Relaxed structures: Fm-3m ThGe(100) on Fm-3m HfN(100)

5 cells of ThGe(100) on 9 of HfN(100), with [031] along [011]; the film is strained by −0.3% and −0.3% in the plane and +0.2% along its normal. The learned potential PET-MAD placed the film on the substrate, for up to three pairs of terminations. DFT then relaxed up to 6 Å on each side of the interface, with the rest of the substrate held and the rest of the film rigid, and the same atoms of each slab alone.

The strained slab of Fm-3m ThGe(100) alone (20 Ge and 20 Th atoms), relaxed in r2SCAN+rVV10:
40
Lattice="9.5759 0 0 0 9.5759 0 0 0 22.4" pbc="T T F"
Ge 1.522 1.087 6.609
Ge 5.353 3.002 6.609
Ge 9.183 4.917 6.609
Ge 3.437 6.832 6.609
Ge 7.268 8.747 6.609
Th 4.395 0.129 6.74
Th 8.225 2.044 6.74
Th 2.479 3.959 6.74
Th 6.31 5.875 6.74
Th 0.564 7.79 6.74
Ge 4.393 0.129 9.684
Th 1.52 1.086 9.669
Ge 8.223 2.044 9.684
Th 5.351 3.002 9.669
Ge 2.478 3.959 9.684
Th 9.181 4.917 9.669
Ge 6.308 5.875 9.684
Th 3.435 6.832 9.669
Ge 0.562 7.79 9.684
Th 7.266 8.747 9.669
Th 4.393 0.127 12.691
Ge 1.517 1.087 12.71
Th 8.223 2.042 12.691
Ge 5.348 3.002 12.71
Th 2.478 3.958 12.691
Ge 9.178 4.917 12.71
Th 6.308 5.873 12.691
Ge 3.433 6.832 12.71
Th 0.563 7.788 12.691
Ge 7.263 8.748 12.71
Th 1.526 1.084 15.642
Th 5.356 2.999 15.642
Th 9.186 4.914 15.642
Th 3.441 6.829 15.642
Th 7.271 8.744 15.642
Ge 4.401 0.126 15.817
Ge 8.231 2.042 15.817
Ge 2.486 3.957 15.817
Ge 6.316 5.872 15.817
Ge 0.571 7.787 15.817
